Relaxed structures: Fm-3m Au(111) on I-42d CuPN2(110)

10 cells of Au(111) on 3 of CuPN2(110), with [2-31] along [001]; the film is strained by +2.4% and −3.4% in the plane and +0.8% along its normal. The learned potential PET-MAD placed the film on the substrate, for up to three pairs of terminations. DFT then relaxed up to 6 Å on each side of the interface, with the rest of the substrate held and the rest of the film rigid, and the same atoms of each slab alone.

The interface (Au50Cu36N72P36), relaxed in r2SCAN+rVV10:
194
Lattice="-5.9265 4.8645 0 -3.026 -9.729 0 0 0 43.2" pbc="T T F"
N -6.804 -6.481 6.682
N -7.771 -1.617 6.682
N -2.811 -1.616 6.682
Cu -3.257 -7.653 6.974
Cu -4.224 -2.788 6.974
Cu -5.19 2.076 6.974
N -4.941 -4.523 7.448
N -5.907 0.342 7.448
N -0.948 0.342 7.448
P -6.395 -5.272 7.538
P -7.361 -0.407 7.538
P -2.402 -0.407 7.538
Cu -5.952 -7.226 8.485
N -7.405 -4.361 8.479
N -2.446 -4.361 8.479
Cu -6.919 -2.361 8.485
Cu -1.959 -2.361 8.485
N -3.413 0.503 8.479
P -4.001 -4.87 8.753
P -4.968 -0.005 8.753
P -0.008 -0.005 8.753
N -4.086 -6.489 9.019
N -5.053 -1.625 9.019
N -6.02 3.24 9.019
N -3.617 -8.916 10.074
N -4.584 -4.052 10.074
N -5.551 0.812 10.074
P -3.508 -7.292 10.314
Cu -6.476 -4.881 10.297
P -4.475 -2.427 10.314
Cu -7.443 -0.016 10.297
Cu -2.483 -0.016 10.297
P -5.441 2.437 10.314
N -7.852 -2.035 10.547
N -2.892 -2.035 10.547
N -3.859 2.829 10.547
N -4.411 -6.888 11.635
N -5.378 -2.023 11.635
N -6.345 2.841 11.635
Cu -3.993 -4.864 11.868
P -6.956 -2.432 11.868
P -1.996 -2.432 11.868
Cu -4.96 0 11.868
Cu 0 0 11.868
P -2.963 2.432 11.868
N -7.044 -4.051 12.134
N -2.085 -4.051 12.134
N -3.052 0.814 12.134
N -6.561 -6.483 13.175
N -7.528 -1.618 13.175
N -2.568 -1.618 13.175
Cu -3.509 -7.297 13.441
P -6.473 -4.864 13.441
P -1.513 -4.864 13.441
Cu -4.476 -2.432 13.441
P -2.48 0 13.441
Cu -5.443 2.432 13.441
N -4.903 -4.462 13.708
N -5.87 0.402 13.708
N -0.91 0.402 13.708
N -7.382 -4.462 14.748
N -2.423 -4.462 14.748
N -3.39 0.402 14.748
P -3.993 -4.864 15.014
Cu -6.956 -2.432 15.014
Cu -1.996 -2.432 15.014
P -4.96 0 15.014
P 0 0 15.014
Cu -2.963 2.432 15.014
N -4.081 -6.483 15.281
N -5.048 -1.618 15.281
N -6.015 3.246 15.281
N -3.598 -8.915 16.322
N -4.565 -4.05 16.322
N -5.531 0.814 16.322
P -3.509 -7.297 16.588
Cu -6.473 -4.864 16.588
Cu -1.513 -4.864 16.588
P -4.476 -2.432 16.588
Cu -2.48 0 16.588
P -5.443 2.432 16.588
N -7.866 -2.03 16.854
N -2.906 -2.03 16.854
N -3.873 2.834 16.854
N -4.419 -6.895 17.895
N -5.386 -2.03 17.895
N -6.353 2.834 17.895
Cu -3.993 -4.864 18.161
P -6.956 -2.432 18.161
P -1.996 -2.432 18.161
Cu -4.96 0 18.161
Cu 0 0 18.161
P -2.963 2.432 18.161
N -7.044 -4.051 18.428
N -2.085 -4.051 18.428
N -3.052 0.814 18.428
N -6.561 -6.483 19.468
N -7.528 -1.618 19.468
N -2.568 -1.618 19.468
Cu -3.504 -7.296 19.73
P -6.462 -4.862 19.737
P -1.518 -4.863 19.742
Cu -4.474 -2.432 19.727
P -2.473 0.005 19.732
Cu -5.442 2.438 19.728
N -4.885 -4.468 19.983
N -5.869 0.406 19.983
N -0.896 0.399 19.989
N -3.404 0.428 21.028
N -7.356 -4.456 21.056
N -2.41 -4.458 21.06
P -8.931 -4.872 21.31
P -3.981 -4.885 21.303
Cu -1.995 -2.426 21.32
P -4.98 -0.008 21.303
Cu -6.014 -7.271 21.381
Cu -6.991 -2.434 21.358
N -5.069 -1.637 21.537
N -4.068 -6.51 21.553
N -5.977 3.225 21.552
N -3.592 -8.945 22.605
N -4.592 -4.096 22.602
N -5.572 0.784 22.615
Cu -2.42 -0.089 22.75
P -3.511 -7.336 22.894
P -4.519 -2.478 22.863
P -5.457 2.403 22.903
Cu -6.423 -4.955 23.025
N -2.938 -2.022 23.09
Cu -7.39 -0.043 23.137
N -7.871 -2.021 23.192
N -3.885 2.82 23.236
N -4.437 -6.931 24.177
N -5.404 -2.087 24.168
N -6.394 2.843 24.158
N -3.03 0.587 24.437
P -2.044 -2.444 24.453
Cu -4.707 -0.278 24.535
P -2.925 2.191 24.514
Cu -3.725 -5.132 24.585
P -6.964 -2.543 24.551
N -7.079 -4.155 24.687
N -2.218 -4.009 24.748
Cu -5.642 4.557 24.817
Au -2.51 -0.864 26.218
Au -7.3 -1.745 26.76
Au -6.693 -4.639 26.884
Au -3.194 2.274 26.867
Au -3.577 -8.6 26.967
Au -4.036 -5.666 27.047
Au -1.919 -3.78 27.007
Au -4.566 -2.71 26.98
Au -5.151 0.18 27.006
Au -5.855 3.145 27.035
Au -3.499 0.516 29.232
Au -4.485 -7.28 29.312
Au -7.137 -6.262 29.309
Au -2.35 -5.365 29.32
Au -5.053 -4.325 29.307
Au -7.718 -3.356 29.267
Au -2.927 -2.358 29.275
Au -5.621 -1.438 29.306
Au -0.883 -0.435 29.317
Au -6.198 1.485 29.318
Au -2.824 -6.924 31.658
Au -5.497 -5.951 31.658
Au -8.17 -4.978 31.658
Au -3.404 -4.005 31.658
Au -6.077 -3.033 31.658
Au -1.311 -2.06 31.658
Au -3.984 -1.087 31.658
Au -6.657 -0.114 31.658
Au -1.891 0.859 31.658
Au -4.564 1.832 31.658
Au -3.317 -8.543 34.048
Au -3.897 -5.625 34.048
Au -6.57 -4.652 34.048
Au -1.804 -3.679 34.048
Au -4.477 -2.706 34.048
Au -7.151 -1.733 34.048
Au -2.384 -0.76 34.048
Au -5.057 0.213 34.048
Au -2.964 2.159 34.048
Au -5.638 3.131 34.048
Au -4.392 -7.245 36.499
Au -7.065 -6.272 36.499
Au -2.299 -5.299 36.499
Au -4.972 -4.326 36.499
Au -7.646 -3.353 36.499
Au -2.879 -2.38 36.499
Au -5.552 -1.407 36.499
Au -0.786 -0.434 36.499
Au -3.459 0.539 36.499
Au -6.133 1.512 36.499

The strained slab of Fm-3m Au(111) alone (Au50), relaxed in r2SCAN+rVV10:
50
Lattice="-5.9265 4.8645 0 -3.026 -9.729 0 0 0 23.04" pbc="T T F"
Au -3.42 -8.591 6.739
Au -4.001 -5.673 6.738
Au -6.673 -4.7 6.738
Au -1.906 -3.727 6.745
Au -4.581 -2.754 6.739
Au -7.253 -1.781 6.738
Au -2.486 -0.807 6.737
Au -5.158 0.164 6.738
Au -3.067 2.111 6.737
Au -5.74 3.084 6.738
Au -4.455 -7.281 9.166
Au -7.127 -6.308 9.166
Au -2.361 -5.337 9.166
Au -5.034 -4.362 9.166
Au -7.707 -3.389 9.165
Au -2.941 -2.415 9.166
Au -5.614 -1.444 9.166
Au -0.847 -0.47 9.165
Au -3.521 0.502 9.165
Au -6.193 1.475 9.166
Au -2.826 -6.955 11.521
Au -5.499 -5.982 11.521
Au -8.172 -5.009 11.521
Au -3.406 -4.037 11.521
Au -6.079 -3.064 11.521
Au -1.313 -2.091 11.521
Au -3.986 -1.118 11.521
Au -6.659 -0.145 11.521
Au -1.893 0.828 11.521
Au -4.566 1.801 11.521
Au -3.319 -8.574 13.911
Au -3.899 -5.656 13.911
Au -6.572 -4.683 13.911
Au -1.806 -3.71 13.911
Au -4.479 -2.737 13.911
Au -7.152 -1.764 13.911
Au -2.386 -0.791 13.911
Au -5.059 0.182 13.911
Au -2.966 2.127 13.911
Au -5.639 3.1 13.911
Au -4.394 -7.276 16.362
Au -7.067 -6.303 16.362
Au -2.301 -5.33 16.362
Au -4.974 -4.357 16.362
Au -7.647 -3.384 16.362
Au -2.881 -2.411 16.362
Au -5.554 -1.438 16.362
Au -0.788 -0.465 16.362
Au -3.461 0.508 16.362
Au -6.134 1.48 16.362
